Relaxed surfaces of Zr5Ge2Te4 (R-3m)

Miller indices refer to the conventional cell with roughly a = 3.9 Å, c = 61.4 Å. A slab's termination, or an adsorbate's site, needn't be the most stable one. Unless it was free, the lattice is the bulk crystal's, which may come from another functional.

A (0001) slab (2 Ge, 4 Te and 5 Zr atoms), relaxed in r2SCAN+D4:
11
Lattice="3.8923 0 0 -1.9462 3.3708 0 0 0 32.3941" pbc="T T F"
Te 0 0 7.495
Zr 0 2.247 9.316
Ge 1.946 1.124 10.871
Zr 0 0 12.338
Te 0 2.247 14.307
Zr 0 0 16.197
Te 1.946 1.124 18.087
Zr 0 0 20.056
Ge 0 2.247 21.524
Zr 1.946 1.124 23.078
Te 0 0 24.899
